Relaxed structures from a DFT study of the reaction H2(g) + Cl* → H* + HCl(g) (exchange with a surface group; the two bonds swap partners) at a surface Ge atom on Cl-covered Ge(110)

They can include metastable forms and reference structures, such as a clean host or a free molecule. Learned potentials proposed many of the starting structures, and made any amorphous part.

A slab (Cl12Ge60H12), relaxed in r2SCAN+rVV10 with the first 24 atoms held:
84
Lattice="12.0007 0 0 0 11.3144 0 0 0 27.5" pbc="T T F"
H 0 0.889 6
H 4 0.889 6
H 8.001 0.889 6
H 2 3.354 6
H 6 3.354 6
H 10.001 3.354 6
H 0 6.546 6
H 4 6.546 6
H 8.001 6.546 6
H 2 9.011 6
H 6 9.011 6
H 10.001 9.011 6
Ge 0 0 7.257
Ge 4 0 7.257
Ge 8.001 0 7.257
Ge 2 4.243 7.257
Ge 6 4.243 7.257
Ge 10.001 4.243 7.257
Ge 0 5.657 7.257
Ge 4 5.657 7.257
Ge 8.001 5.657 7.257
Ge 2 9.9 7.257
Ge 6 9.9 7.257
Ge 10.001 9.9 7.257
Ge 0 1.416 9.236
Ge 4 1.416 9.236
Ge 8 1.416 9.235
Ge 2 2.827 9.235
Ge 6 2.827 9.236
Ge 10 2.827 9.235
Ge 0 7.073 9.235
Ge 4 7.073 9.235
Ge 8 7.073 9.236
Ge 2 8.484 9.235
Ge 6 8.484 9.235
Ge 10.001 8.484 9.236
Ge 2 4.246 11.224
Ge 6 4.246 11.225
Ge 10 4.246 11.224
Ge 0 5.654 11.223
Ge 4 5.653 11.224
Ge 8 5.653 11.224
Ge 2 9.904 11.224
Ge 6 9.903 11.224
Ge 10 9.903 11.225
Ge 0 11.31 11.225
Ge 4 11.311 11.224
Ge 8 11.311 11.224
Ge 0 1.431 13.203
Ge 4 1.431 13.203
Ge 8.001 1.431 13.202
Ge 2 2.812 13.203
Ge 6.001 2.811 13.204
Ge 10 2.811 13.202
Ge 0 7.089 13.202
Ge 4 7.088 13.203
Ge 8 7.088 13.204
Ge 2 8.468 13.203
Ge 6 8.468 13.202
Ge 10 8.468 13.204
Ge 2 4.282 15.138
Ge 6 4.281 15.139
Ge 10.001 4.281 15.137
Ge -0.001 5.619 15.137
Ge 4 5.619 15.138
Ge 8 5.618 15.138
Ge 2 9.938 15.139
Ge 6 9.937 15.138
Ge 10 9.939 15.14
Ge 0 11.275 15.139
Ge 4 11.275 15.138
Ge 8 11.276 15.137
Cl 0.002 0.818 17.1
Cl 4.002 0.82 17.097
Cl 7.998 0.823 17.095
Cl 1.999 3.422 17.097
Cl 5.998 3.426 17.1
Cl 10.004 3.42 17.096
Cl 4 6.478 17.098
Cl 8.003 6.476 17.098
Cl 11.999 6.48 17.095
Cl 2.001 9.079 17.098
Cl 6.002 9.078 17.098
Cl 9.998 9.083 17.101

A slab (Cl12Ge60H14), relaxed in r2SCAN+rVV10 with the first 24 atoms held:
86
Lattice="12.0007 0 0 0 11.3144 0 0 0 27.5" pbc="T T F"
H 0 0.889 6
H 4 0.889 6
H 8.001 0.889 6
H 2 3.354 6
H 6 3.354 6
H 10.001 3.354 6
H 0 6.546 6
H 4 6.546 6
H 8.001 6.546 6
H 2 9.011 6
H 6 9.011 6
H 10.001 9.011 6
Ge 0 0 7.257
Ge 4 0 7.257
Ge 8.001 0 7.257
Ge 2 4.243 7.257
Ge 6 4.243 7.257
Ge 10.001 4.243 7.257
Ge 0 5.657 7.257
Ge 4 5.657 7.257
Ge 8.001 5.657 7.257
Ge 2 9.9 7.257
Ge 6 9.9 7.257
Ge 10.001 9.9 7.257
Ge 0 1.422 9.22
Ge 4 1.422 9.22
Ge 8 1.422 9.221
Ge 0 7.079 9.221
Ge 4 7.079 9.221
Ge 8 7.079 9.22
Ge 2 2.833 9.253
Ge 6 2.832 9.252
Ge 10 2.833 9.253
Ge 2 8.489 9.252
Ge 6 8.489 9.252
Ge 10 8.489 9.252
Ge 0 5.654 11.192
Ge 4 5.655 11.192
Ge 8 5.655 11.191
Ge -0.001 11.312 11.19
Ge 4 11.312 11.191
Ge 8 11.311 11.192
Ge 2 4.248 11.263
Ge 6 4.247 11.262
Ge 10 4.248 11.262
Ge 2 9.905 11.261
Ge 6 9.904 11.262
Ge 10.001 9.905 11.262
Ge -0.001 1.436 13.145
Ge 4 1.435 13.146
Ge 8 1.434 13.147
Ge 0 7.091 13.148
Ge 3.999 7.093 13.148
Ge 8 7.092 13.146
Ge 2 2.816 13.271
Ge 6 2.816 13.27
Ge 10 2.816 13.271
Ge 1.999 8.473 13.269
Ge 6 8.473 13.271
Ge 10 8.473 13.27
Ge 0 5.648 15.077
Ge 4 5.649 15.078
Ge 8 5.648 15.075
Ge -0.001 11.305 15.072
Ge 4 11.307 15.074
Ge 8 11.305 15.075
Ge 2 4.316 15.23
Ge 6 4.315 15.228
Ge 10 4.315 15.23
Ge 2 9.973 15.225
Ge 6 9.973 15.229
Ge 10 9.972 15.227
Cl -0.001 1.217 16.828
Cl 3.997 1.209 16.836
Cl 8.003 1.213 16.834
Cl 4.001 6.867 16.84
Cl 7.997 6.872 16.832
Cl 11.999 6.868 16.838
Cl 2 3.766 17.31
Cl 5.995 3.764 17.305
Cl 9.998 3.768 17.31
Cl 1.999 9.42 17.303
Cl 5.998 9.423 17.308
Cl 10.003 9.423 17.306
H 3.885 2.845 19.909
H 4.427 2.355 20.038

A slab (Cl11Ge60H13), relaxed in r2SCAN+rVV10 with the first 24 atoms held:
84
Lattice="12.0007 0 0 0 11.3144 0 0 0 27.5" pbc="T T F"
H 0 0.889 6
H 4 0.889 6
H 8.001 0.889 6
H 2 3.354 6
H 6 3.354 6
H 10.001 3.354 6
H 0 6.546 6
H 4 6.546 6
H 8.001 6.546 6
H 2 9.011 6
H 6 9.011 6
H 10.001 9.011 6
Ge 0 0 7.257
Ge 4 0 7.257
Ge 8.001 0 7.257
Ge 2 4.243 7.257
Ge 6 4.243 7.257
Ge 10.001 4.243 7.257
Ge 0 5.657 7.257
Ge 4 5.657 7.257
Ge 8.001 5.657 7.257
Ge 2 9.9 7.257
Ge 6 9.9 7.257
Ge 10.001 9.9 7.257
Ge 4 1.417 9.247
Ge 8.002 1.412 9.247
Ge 11.998 1.412 9.246
Ge 1.995 2.822 9.23
Ge 6.005 2.822 9.23
Ge 10 2.821 9.219
Ge 4 7.073 9.228
Ge 1.998 8.479 9.22
Ge 6.002 8.479 9.22
Ge 10.001 8.489 9.238
Ge 8.004 7.068 9.252
Ge 11.997 7.068 9.252
Ge 1.997 4.239 11.213
Ge 6.003 4.239 11.214
Ge 10 4.229 11.2
Ge 4 5.638 11.199
Ge 1.997 9.911 11.187
Ge 6.003 9.91 11.187
Ge 10 9.916 11.223
Ge 0.006 0.009 11.259
Ge 4 0.002 11.252
Ge 7.994 0.008 11.259
Ge 8.006 5.647 11.257
Ge 11.994 5.648 11.258
Ge 2.003 8.447 13.119
Ge 5.997 8.447 13.12
Ge 2.016 2.841 13.215
Ge 5.985 2.84 13.215
Ge 10.001 2.781 13.155
Ge 4 7.066 13.16
Ge 10 8.482 13.194
Ge 0.027 1.43 13.274
Ge 4 1.431 13.262
Ge 7.974 1.429 13.273
Ge 8.009 7.082 13.259
Ge 11.992 7.082 13.259
Ge 10.002 4.237 15.069
Ge 2.058 4.332 15.135
Ge 5.942 4.331 15.134
Ge 2.021 9.86 15.069
Ge 5.981 9.86 15.069
Ge 10 9.938 15.138
Ge 8.005 5.581 15.209
Ge 11.997 5.583 15.21
Ge 4.001 5.749 15.181
Ge 0.035 11.229 15.216
Ge 4 11.225 15.19
Ge 7.965 11.23 15.216
H 4.001 6.571 16.46
Cl 10.002 3.04 16.848
Cl 2.092 8.645 16.847
Cl 5.912 8.648 16.849
Cl 2.106 3.266 16.997
Cl 5.892 3.268 16.998
Cl 9.999 8.866 16.99
Cl 4.001 0.551 17.24
Cl 0.145 0.577 17.257
Cl 7.855 0.583 17.255
Cl 8.076 6.212 17.264
Cl 11.924 6.217 17.265
